Relaxed surfaces of BeSb2Sr2 (P42/mcm)

Miller indices refer to the conventional cell with roughly a = 6.8 Å, c = 6.5 Å. A slab's termination, or an adsorbate's site, needn't be the most stable one. Unless it was free, the lattice is the bulk crystal's, which may come from another functional.

A (100) slab (4 Be, 8 Sb and 8 Sr atoms), relaxed in r2SCAN+rVV10:
20
Lattice="6.6033 0 0 0 6.7069 0 0 0 25.862" pbc="T T F"
Sr 3.302 1.988 7.808
Sr 0 4.719 7.808
Sb 0 1.345 8.094
Sb 3.302 5.361 8.094
Be 1.651 0 9.565
Be 4.953 0 9.565
Sb 3.302 1.441 11.023
Sb 0 5.266 11.023
Sr 0 1.869 11.444
Sr 3.302 4.838 11.444
Sr 3.302 1.869 14.418
Sr 0 4.838 14.418
Sb 0 1.441 14.838
Sb 3.302 5.266 14.838
Be 1.651 0 16.297
Be 4.953 0 16.297
Sb 3.302 1.345 17.768
Sb 0 5.361 17.768
Sr 0 1.988 18.054
Sr 3.302 4.719 18.054

A (102) slab (8 Be, 16 Sb and 16 Sr atoms), relaxed in r2SCAN+rVV10:
40
Lattice="6.7069 0 0 0 14.951 0 0 0 25.9886" pbc="T T F"
Sb 4.965 6.229 7.753
Sb 1.742 13.704 7.753
Sr 1.55 5.763 7.898
Sr 5.157 13.238 7.898
Be 0.576 0.62 8.679
Be 6.131 8.096 8.679
Sr 4.822 3.225 9.194
Sr 1.885 10.7 9.194
Sb 1.426 2.769 9.377
Sb 5.281 10.245 9.377
Sb 5.421 0.216 10.544
Sb 1.285 7.691 10.544
Sr 4.63 7.217 10.978
Sr 2.077 14.692 10.978
Be 0.049 2.182 11.459
Be 6.658 9.657 11.459
Sr 1.807 4.605 12.167
Sr 4.899 12.08 12.167
Sb 5.246 4.177 12.392
Sb 1.461 11.652 12.392
Sb 1.461 1.656 13.597
Sb 5.246 9.132 13.597
Sr 4.899 1.228 13.822
Sr 1.807 8.704 13.822
Be 6.658 3.651 14.53
Be 0.049 11.127 14.53
Sr 4.63 6.092 15.01
Sr 2.077 13.567 15.01
Sb 1.285 5.617 15.445
Sb 5.421 13.093 15.445
Sb 5.281 3.064 16.611
Sb 1.426 10.539 16.611
Sr 1.885 2.608 16.795
Sr 4.822 10.084 16.795
Be 6.131 5.213 17.309
Be 0.576 12.688 17.309
Sr 5.157 0.07 18.09
Sr 1.55 7.546 18.09
Sb 4.965 7.08 18.236
Sb 1.742 14.555 18.236

A (001) slab (8 Be, 16 Sb and 16 Sr atoms), relaxed in r2SCAN+rVV10:
40
Lattice="6.7069 0 0 0 13.4138 0 0 0 28.6067" pbc="T T F"
Be 0 0 8.446
Sb 5.241 1.469 9.25
Sr 4.875 5.017 9.273
Sr 1.832 8.397 9.273
Sb 1.466 11.944 9.25
Sb 1.483 5.2 9.414
Sb 5.223 8.213 9.414
Sr 1.932 2.039 9.485
Sr 4.775 11.375 9.485
Be 0 0 10.946
Be 0 6.707 10.98
Sb 1.424 1.386 12.632
Sb 5.282 12.028 12.632
Sr 4.853 1.904 12.694
Sr 1.907 4.841 12.652
Sb 5.291 5.264 12.656
Sb 1.416 8.15 12.656
Sr 4.8 8.573 12.652
Sr 1.854 11.509 12.694
Be 0 0 14.336
Be 0 6.707 14.271
Sr 4.853 4.802 15.913
Sr 1.854 8.611 15.913
Sb 5.291 1.443 15.95
Sr 1.907 1.866 15.954
Sb 1.424 5.321 15.975
Sb 5.282 8.093 15.975
Sr 4.8 11.547 15.954
Sb 1.416 11.971 15.95
Be 0 0 17.627
Be 0 6.707 17.66
Sr 1.932 4.668 19.122
Sr 4.775 8.746 19.122
Sb 1.483 1.506 19.193
Sb 5.223 11.907 19.193
Sr 4.875 1.69 19.334
Sr 1.832 11.724 19.334
Sb 5.241 5.237 19.356
Sb 1.466 8.176 19.356
Be 0 6.707 20.161

A (310) slab (10 Be, 20 Sb and 20 Sr atoms), relaxed in r2SCAN+rVV10:
50
Lattice="6.6033 0 0 0 21.2091 0 0 0 28.6335" pbc="T T F"
Sr 3.302 17.892 7.699
Sb 0 17.6 8.217
Sr 0 14.353 9.01
Sb 3.302 14.988 9.092
Sr 3.302 11.792 9.992
Be 1.639 16.786 10.014
Be 4.964 16.786 10.014
Sb 0 11.344 10.509
Sb 3.302 18.66 10.813
Sr 0 19.1 11.191
Sr 0 8.162 11.255
Sb 3.302 8.806 11.422
Sb 0 15.925 11.889
Sr 3.302 5.541 12.032
Be 1.684 10.555 12.348
Be 4.919 10.555 12.348
Sr 3.302 15.71 12.407
Sb 0 5.076 12.47
Sb 3.302 12.379 13.227
Sr 0 1.907 13.254
Sb 3.302 2.478 13.321
Sr 0 12.94 13.451
Sr 3.302 20.31 13.812
Sb 0 9.688 14.191
Be 1.691 4.242 14.317
Be 4.912 4.242 14.317
Sb 0 20.005 14.442
Sr 3.302 9.382 14.821
Sr 0 16.752 15.183
Sb 3.302 6.006 15.313
Sr 0 6.577 15.379
Sb 3.302 17.314 15.406
Sb 0 3.408 16.164
Sr 3.302 13.983 16.227
Be 1.684 19.137 16.285
Be 4.919 19.137 16.285
Sr 3.302 2.943 16.602
Sb 0 13.768 16.744
Sb 3.302 20.887 17.211
Sr 0 0.321 17.379
Sr 0 10.593 17.443
Sb 3.302 11.033 17.82
Sb 0 18.348 18.125
Be 1.639 12.907 18.619
Be 4.964 12.907 18.619
Sr 3.302 17.901 18.641
Sb 3.302 14.704 19.541
Sr 0 15.339 19.623
Sb 0 12.092 20.417
Sr 3.302 11.8 20.935

A (201) slab (8 Be, 16 Sb and 16 Sr atoms), relaxed in r2SCAN+rVV10:
40
Lattice="6.7069 0 0 0 14.8121 0 0 0 27.718" pbc="T T F"
Sb 1.278 0.613 7.95
Sr 4.646 0.668 7.997
Be 1.68 13.141 8.163
Sb 2.022 11.081 9.064
Sr 1.952 3.671 9.263
Sb 5.34 3.484 9.538
Sr 5.396 11.171 9.616
Be 6.676 1.344 10.176
Sr 4.678 6.566 10.746
Sb 5.173 14.143 10.846
Sb 1.297 6.45 11.018
Sr 1.81 13.873 11.142
Be 6.687 4.323 11.598
Sb 1.409 2.211 12.129
Sr 1.949 9.566 12.111
Sb 5.313 9.393 12.526
Sr 4.797 2.049 12.581
Be 6.676 7.283 13.089
Sb 5.252 5.191 13.626
Sr 4.834 12.52 13.736
Sr 1.873 4.956 13.982
Sb 1.455 12.286 14.092
Be 0.031 10.193 14.629
Sr 1.91 0.616 15.137
Sb 1.394 8.084 15.192
Sb 5.298 0.454 15.589
Sr 4.758 7.911 15.607
Be 0.02 13.154 16.12
Sr 4.897 3.604 16.576
Sb 5.41 11.026 16.7
Sb 1.533 3.334 16.872
Sr 2.029 10.911 16.972
Be 0.03 1.321 17.542
Sr 1.31 6.306 18.102
Sb 1.367 13.992 18.18
Sr 4.755 13.806 18.455
Sb 4.685 6.396 18.654
Be 5.027 4.336 19.555
Sr 2.061 1.997 19.721
Sb 5.429 2.052 19.768

A (101) slab (6 Be, 12 Sb and 12 Sr atoms), relaxed in r2SCAN+rVV10:
30
Lattice="6.7069 0 0 0 9.412 0 0 0 27.5146" pbc="T T F"
Be 1.634 1.194 7.385
Sb 2.019 8.38 7.588
Sb 1.223 3.424 7.876
Sr 4.587 3.433 7.945
Sr 5.39 8.286 8.12
Sr 1.967 6.004 9.977
Sb 5.147 1.315 10.247
Be 6.69 3.436 10.21
Sb 5.346 5.67 10.293
Sr 1.782 0.959 10.443
Sb 1.438 3.657 12.341
Be 0.039 5.794 12.539
Sr 4.796 8.283 12.474
Sr 4.827 3.328 12.765
Sb 1.404 7.95 12.763
Sr 1.88 1.159 14.75
Sb 5.303 5.948 14.752
Sr 1.911 5.616 15.041
Be 6.668 8.105 14.976
Sb 5.269 0.829 15.174
Sr 4.925 3.527 17.071
Sb 1.361 8.229 17.221
Be 0.017 1.05 17.304
Sb 1.56 3.172 17.268
Sr 4.74 7.894 17.538
Sr 1.317 5.612 19.395
Sr 2.12 1.054 19.57
Sb 5.484 1.062 19.639
Sb 4.688 5.518 19.927
Be 5.073 3.293 20.13

A (210) slab (8 Be, 16 Sb and 16 Sr atoms), relaxed in r2SCAN+rVV10:
40
Lattice="6.6033 0 0 0 14.9971 0 0 0 29.4362" pbc="T T F"
Sr 3.302 12.638 7.745
Sb 0 12.418 8.292
Sr 0 9.309 9.515
Sb 3.302 9.947 9.513
Be 1.638 11.851 10.185
Be 4.965 11.851 10.185
Sb 3.302 13.818 10.727
Sr 3.302 6.894 10.827
Sr 0 14.303 11.034
Sb 0 6.552 11.415
Sb 0 11.253 12.156
Sr 0 3.54 12.607
Sb 3.302 4.138 12.671
Sr 3.302 11.108 12.7
Be 1.705 6.012 13.34
Be 4.899 6.012 13.34
Sr 3.302 0.838 13.493
Sb 3.302 7.932 13.965
Sb 0 0.596 14.141
Sr 0 8.51 14.114
Sb 0 5.403 15.295
Sr 0 12.486 15.323
Sb 3.302 13.064 15.472
Sr 3.302 5.161 15.943
Be 1.705 14.984 16.096
Be 4.899 14.984 16.096
Sr 3.302 9.888 16.736
Sb 3.302 1.86 16.766
Sr 0 2.458 16.829
Sb 0 9.743 17.28
Sb 0 14.444 18.021
Sr 0 6.693 18.402
Sr 3.302 14.102 18.609
Sb 3.302 7.178 18.709
Be 1.638 9.144 19.251
Be 4.965 9.144 19.251
Sb 3.302 11.049 19.923
Sr 0 11.687 19.922
Sb 0 8.578 21.144
Sr 3.302 8.358 21.692

A (110) slab (6 Be, 12 Sb and 12 Sr atoms), relaxed in r2SCAN+rVV10:
30
Lattice="6.6033 0 0 0 9.485 0 0 0 30.1955" pbc="T T F"
Sr 3.302 0 7.816
Sb 0 0 8.417
Sb 3.302 2.024 10.324
Sb 3.302 7.461 10.324
Be 1.666 0 10.39
Be 4.937 0 10.39
Sr 0 2.566 10.503
Sr 0 6.919 10.503
Sr 3.302 4.742 12.346
Sb 0 0 12.467
Sr 3.302 0 13.021
Sb 0 4.742 13.077
Sr 0 2.108 15.098
Sb 3.302 2.74 15.098
Be 1.709 4.742 15.098
Be 4.894 4.742 15.098
Sb 3.302 6.745 15.098
Sr 0 7.377 15.098
Sb 0 4.742 17.118
Sr 3.302 0 17.174
Sb 0 0 17.728
Sr 3.302 4.742 17.849
Sr 0 2.566 19.692
Sr 0 6.919 19.692
Be 1.666 0 19.806
Be 4.937 0 19.806
Sb 3.302 2.024 19.872
Sb 3.302 7.461 19.872
Sb 0 0 21.778
Sr 3.302 0 22.379

A (103) slab (10 Be, 20 Sb and 20 Sr atoms), relaxed in r2SCAN+rVV10:
50
Lattice="6.7069 0 0 0 21.1765 0 0 0 24.9671" pbc="T T F"
Sr 2.198 9.762 7.628
Sb 5.567 9.809 7.743
Sr 1.514 20.606 7.849
Sb 4.912 20.972 7.764
Be 6.66 15.678 8.484
Sr 5 6.67 8.729
Sb 1.642 6.89 8.839
Sb 1.436 17.307 8.81
Sr 4.734 17.966 8.873
Be 6.07 1.461 9.049
Be 0.151 8.82 9.697
Sb 5.209 14.521 9.698
Sr 1.809 3.873 9.935
Sb 5.202 3.448 10.017
Sr 1.889 13.941 10.001
Sr 4.981 11.125 10.629
Sb 1.172 0.716 10.822
Be 6.684 16.391 10.847
Sb 1.588 10.815 10.879
Sr 4.509 0.355 11.196
Sb 5.395 8.108 11.802
Sr 1.797 18.733 11.92
Sr 1.979 7.617 11.998
Be 6.575 2.634 12.054
Sb 5.254 18.176 12.128
Sb 1.453 15.55 12.84
Be 0.132 9.916 12.913
Sr 4.728 4.933 12.969
Sr 4.91 14.994 13.047
Sb 1.312 4.441 13.165
Sr 2.198 12.194 13.771
Sb 5.119 1.735 14.088
Sb 5.535 11.834 14.145
Be 0.022 17.335 14.12
Sr 1.725 1.425 14.338
Sr 4.898 8.677 15.033
Sb 1.505 9.101 14.95
Sr 4.818 19.785 14.966
Be 6.556 3.729 15.27
Sb 1.498 19.205 15.269
Be 0.637 11.089 15.918
Sb 5.065 5.659 16.128
Sr 1.973 15.76 16.094
Sr 1.707 5.88 16.239
Sb 5.271 16.419 16.157
Be 0.047 18.048 16.483
Sr 5.193 13.12 17.118
Sb 1.14 2.741 17.224
Sb 1.795 12.754 17.203
Sr 4.509 2.787 17.339
